Relaxed structures: Im-3m Ra(110) on Pnma PdGe(111)

5 cells of Ra(110) on 2 of PdGe(111), with [1-10] along [01-1]; the film is strained by +0.8% and −2.0% in the plane and +0.2% along its normal. The learned potential PET-MAD placed the film on the substrate, for up to three pairs of terminations. DFT then relaxed up to 6 Å on each side of the interface, with the rest of the substrate held and the rest of the film rigid, and the same atoms of each slab alone.

The interface (Ge40Pd40Ra20), relaxed in r2SCAN+rVV10:
100
Lattice="-1.8327 6.9804 0 -13.509 0 0 0 0 40.32" pbc="T T F"
Ge -9.4 2.55 7.361
Ge -2.645 2.55 7.361
Ge -11.225 5.892 7.534
Ge -4.471 5.892 7.534
Ge -13.858 6.793 7.633
Ge -7.104 6.793 7.633
Pd -7.651 0.725 7.695
Pd -0.896 0.725 7.695
Pd -8.672 4.901 7.94
Pd -1.918 4.901 7.94
Ge -13.528 3.201 7.997
Ge -6.773 3.201 7.997
Pd -11.183 3.682 8.831
Pd -4.429 3.682 8.831
Pd -10.235 0.93 9.181
Pd -3.481 0.93 9.181
Ge -7.758 1.35 10.015
Ge -1.004 1.35 10.015
Pd -14.511 6.567 10.225
Pd -7.756 6.567 10.225
Ge -9.327 4.626 10.312
Ge -2.572 4.626 10.312
Ge -12.051 5.665 10.299
Ge -5.297 5.665 10.299
Pd -13.628 3.753 10.585
Pd -6.873 3.753 10.585
Ge -11.798 2.023 10.717
Ge -5.044 2.023 10.717
Pd -9.356 2.427 11.603
Pd -2.601 2.427 11.603
Pd -10.241 6.602 11.866
Pd -3.486 6.602 11.866
Ge -12.703 0.04 12.685
Ge -5.949 0.04 12.685
Pd -12.692 5.291 12.897
Pd -5.938 5.291 12.897
Ge -14.263 3.362 13.039
Ge -7.508 3.362 13.039
Ge -10.242 4.392 13.095
Ge -3.488 4.392 13.095
Pd -11.813 2.462 13.237
Pd -5.058 2.462 13.237
Ge -9.969 0.733 13.45
Ge -3.215 0.733 13.45
Pd -7.519 1.145 14.273
Pd -0.765 1.145 14.273
Pd -8.402 5.338 14.527
Pd -1.63 5.315 14.533
Ge -12.68 5.717 15.411
Ge -5.948 5.743 15.418
Pd -10.845 3.981 15.603
Pd -4.108 3.979 15.579
Ge -8.412 3.103 15.734
Ge -12.396 2.015 15.78
Ge -5.651 2.037 15.797
Ge -1.696 3.093 15.765
Pd -9.974 1.135 15.952
Pd -3.206 1.136 15.998
Ge -9.935 6.426 16.145
Ge -3.16 6.418 16.116
Pd -14.226 6.772 17.064
Pd -7.495 6.842 17.055
Pd -13.394 3.985 17.178
Pd -6.588 4.001 17.215
Ge -10.783 4.51 18.104
Ge -4.064 4.542 18.054
Pd -9.026 2.773 18.167
Pd -2.258 2.804 18.276
Ge -13.348 1.781 18.366
Pd -3.291 6.931 18.538
Ge -6.707 1.846 18.573
Pd -10.077 6.96 18.581
Ge -10.604 0.92 18.723
Ge -3.791 0.895 18.69
Ge -8.201 5.215 18.874
Ge -1.465 5.15 19.051
Pd -12.576 5.559 19.307
Pd -5.833 5.593 19.464
Pd -4.843 2.891 19.712
Pd -11.634 2.887 19.785
Ra -0.808 2.346 21.435
Ra -8.813 3.261 21.418
Ra -5.655 0.458 21.632
Ra -3.838 5.034 21.752
Ra -12.477 6.398 22.04
Ra -11.592 2.941 25.399
Ra -6.573 4.299 25.447
Ra -3.097 1.544 25.451
Ra -8.095 0.12 25.602
Ra -1.554 5.737 25.591
Ra -5.637 0.851 29.114
Ra -0.6 2.247 29.114
Ra -9.072 3.643 29.114
Ra -4.035 5.04 29.114
Ra -12.507 6.436 29.114
Ra -8.133 0.116 32.931
Ra -3.096 1.512 32.931
Ra -11.568 2.909 32.931
Ra -6.531 4.305 32.931
Ra -15.003 5.701 32.931

The strained slab of Im-3m Ra(110) alone (Ra20), relaxed in r2SCAN+rVV10:
20
Lattice="-1.8327 6.9804 0 -13.509 0 0 0 0 25.6" pbc="T T F"
Ra -5.773 1.328 7.256
Ra -0.734 2.725 7.253
Ra -9.207 4.121 7.256
Ra -4.17 5.516 7.253
Ra -12.642 6.912 7.256
Ra -8.15 0.137 10.93
Ra -3.113 1.534 10.925
Ra -11.585 2.93 10.927
Ra -6.549 4.325 10.928
Ra -1.51 5.722 10.928
Ra -5.639 0.831 14.628
Ra -0.602 2.227 14.628
Ra -9.074 3.623 14.628
Ra -4.037 5.019 14.628
Ra -12.509 6.415 14.628
Ra -8.135 0.096 18.445
Ra -3.098 1.492 18.445
Ra -11.57 2.888 18.445
Ra -6.533 4.284 18.445
Ra -1.496 5.68 18.445

The interface (Ge40Pd40Ra20), relaxed in r2SCAN+rVV10:
100
Lattice="-1.8327 6.9804 0 -13.509 0 0 0 0 40.32" pbc="T T F"
Pd -10.089 0.651 7.289
Pd -3.334 0.651 7.289
Ge -7.703 1.217 7.567
Ge -0.948 1.217 7.567
Ge -9.427 4.598 7.904
Ge -2.673 4.598 7.904
Ge -11.973 5.316 7.865
Ge -5.219 5.316 7.865
Pd -14.476 6.42 7.996
Pd -7.721 6.42 7.996
Pd -13.69 3.592 8.212
Pd -6.935 3.592 8.212
Ge -11.83 1.942 8.378
Ge -5.076 1.942 8.378
Pd -9.331 2.433 9.277
Pd -2.577 2.433 9.277
Pd -10.219 6.622 9.552
Pd -3.465 6.622 9.552
Ge -12.711 0.045 10.335
Ge -5.956 0.045 10.335
Pd -12.687 5.29 10.513
Pd -5.932 5.29 10.513
Ge -14.235 3.355 10.665
Ge -7.481 3.355 10.665
Ge -10.241 4.388 10.672
Ge -3.486 4.388 10.672
Pd -11.807 2.452 10.909
Pd -5.052 2.452 10.909
Ge -9.974 0.717 11.08
Ge -3.22 0.717 11.08
Pd -7.523 1.149 11.935
Pd -0.768 1.149 11.935
Pd -8.399 5.316 12.199
Pd -1.644 5.316 12.199
Ge -12.703 5.728 13.023
Ge -5.949 5.728 13.023
Pd -10.86 3.999 13.235
Pd -4.105 3.999 13.235
Ge -12.43 2.069 13.377
Ge -5.676 2.069 13.377
Ge -8.41 3.099 13.433
Ge -1.655 3.099 13.433
Pd -9.98 1.17 13.575
Pd -3.226 1.17 13.575
Ge -9.969 6.421 13.787
Ge -3.215 6.421 13.787
Pd -14.253 6.858 14.623
Pd -7.502 6.853 14.624
Pd -13.304 4.018 14.84
Pd -6.566 4.043 14.896
Ge -10.849 4.517 15.731
Ge -4.141 4.428 15.774
Pd -9.005 2.739 15.913
Pd -2.32 2.684 15.86
Ge -10.533 0.819 16.119
Ge -13.372 1.833 16.132
Ge -3.836 0.718 16.189
Ge -6.583 1.823 16.177
Pd -9.966 6.849 16.271
Pd -3.216 6.852 16.31
Ge -1.413 5.092 16.389
Ge -8.054 5.206 16.553
Pd -12.587 5.568 17.206
Pd -11.548 2.886 17.525
Pd -5.591 5.505 17.454
Pd -4.747 2.616 17.681
Ge -2.186 3.191 18.315
Ge -9.113 3.361 18.355
Pd -7.448 1.528 18.574
Ge -11.423 0.608 18.658
Pd -13.795 1.57 18.675
Pd -14.979 5.703 18.781
Pd -8.031 5.724 18.977
Ge -4.506 0.518 19.083
Pd -10.705 5.184 19.145
Ge -3.756 6.76 19.05
Ge -6.391 3.796 19.297
Ge -13.025 4.011 19.343
Pd -3.895 4.373 19.645
Ge -9.249 0.481 20.008
Ra -1.973 2.495 21.544
Ra -10.246 3.575 21.606
Ra -6.581 1.295 21.709
Ra -13.836 6.421 21.734
Ra -5.412 5.568 21.982
Ra -9.405 0.468 25.405
Ra -12.863 3.248 25.509
Ra -4.354 1.885 25.618
Ra -7.84 4.658 25.602
Ra -2.79 6.074 25.605
Ra -6.902 1.163 29.188
Ra -1.865 2.559 29.188
Ra -10.336 3.955 29.188
Ra -5.299 5.351 29.188
Ra -13.771 6.747 29.188
Ra -9.398 0.428 33.005
Ra -4.361 1.824 33.005
Ra -12.833 3.221 33.005
Ra -7.796 4.617 33.005
Ra -2.759 6.013 33.005

The interface (Ge40Pd40Ra20), relaxed in r2SCAN+rVV10:
100
Lattice="-1.8327 6.9804 0 -13.509 0 0 0 0 40.32" pbc="T T F"
Pd -11.139 3.693 7.193
Pd -4.385 3.693 7.193
Pd -10.096 0.865 7.537
Pd -3.341 0.865 7.537
Ge -7.727 1.365 7.902
Ge -0.972 1.365 7.902
Ge -9.257 4.627 8.33
Ge -2.503 4.627 8.33
Ge -12.134 5.603 8.348
Ge -5.38 5.603 8.348
Pd -14.502 6.575 8.357
Pd -7.748 6.575 8.357
Pd -13.712 3.686 8.657
Pd -6.958 3.686 8.657
Ge -11.843 1.998 8.793
Ge -5.088 1.998 8.793
Pd -9.282 2.427 9.732
Pd -2.528 2.427 9.732
Pd -10.244 6.621 9.849
Pd -3.49 6.621 9.849
Ge -12.722 0.031 10.754
Ge -5.967 0.031 10.754
Pd -12.671 5.311 10.934
Pd -5.917 5.311 10.934
Ge -14.217 3.372 11.106
Ge -7.463 3.372 11.106
Ge -10.229 4.42 11.07
Ge -3.474 4.42 11.07
Pd -11.791 2.466 11.292
Pd -5.037 2.466 11.292
Ge -9.963 0.717 11.477
Ge -3.208 0.717 11.477
Pd -7.519 1.145 12.309
Pd -0.765 1.145 12.309
Pd -8.399 5.316 12.608
Pd -1.644 5.316 12.608
Ge -12.703 5.728 13.431
Ge -5.949 5.728 13.431
Pd -10.86 3.999 13.644
Pd -4.105 3.999 13.644
Ge -12.43 2.069 13.786
Ge -5.676 2.069 13.786
Ge -8.41 3.099 13.842
Ge -1.655 3.099 13.842
Pd -9.98 1.17 13.984
Pd -3.226 1.17 13.984
Ge -9.969 6.421 14.196
Ge -3.215 6.421 14.196
Pd -14.257 6.85 15.023
Pd -7.5 6.835 15.028
Pd -13.282 4.03 15.279
Pd -6.575 4.072 15.288
Pd -2.33 2.699 16.224
Ge -10.869 4.435 16.194
Ge -4.166 4.505 16.187
Ge -6.575 1.831 16.445
Pd -9.022 2.714 16.374
Ge -3.832 0.738 16.589
Ge -10.61 0.794 16.61
Ge -13.369 1.827 16.55
Pd -9.976 6.843 16.662
Pd -3.223 6.837 16.707
Ge -1.36 5.118 16.814
Ge -8.127 5.111 16.923
Pd -12.446 5.537 17.813
Pd -4.76 2.771 17.985
Pd -5.63 5.601 17.961
Pd -11.566 2.77 18.081
Ge -2.331 3.228 18.628
Pd -7.24 1.554 18.811
Ge -9.146 3.252 18.948
Pd -0.518 1.464 18.987
Pd -1.548 5.713 19.177
Ge -10.582 6.626 19.203
Ge -11.428 0.56 19.328
Pd -8.264 5.727 19.297
Ge -4.806 0.673 19.398
Ge -3.864 6.577 19.606
Ge -13.466 3.824 19.663
Ge -6.424 3.837 19.658
Ra -3.32 3.159 21.574
Ra -11.057 4.43 21.658
Ra -7.916 1.631 21.948
Ra -13.184 0.342 22.144
Ra -6.225 5.976 22.185
Ra -13.951 3.806 25.577
Ra -10.45 1.018 25.747
Ra -5.42 2.409 25.763
Ra -8.887 5.184 25.778
Ra -3.845 6.574 25.891
Ra -12.99 0.294 29.365
Ra -7.953 1.69 29.365
Ra -2.916 3.086 29.365
Ra -11.388 4.482 29.365
Ra -6.351 5.878 29.365
Ra -10.449 0.955 33.182
Ra -5.412 2.351 33.182
Ra -13.884 3.747 33.182
Ra -8.847 5.143 33.182
Ra -3.81 6.539 33.182
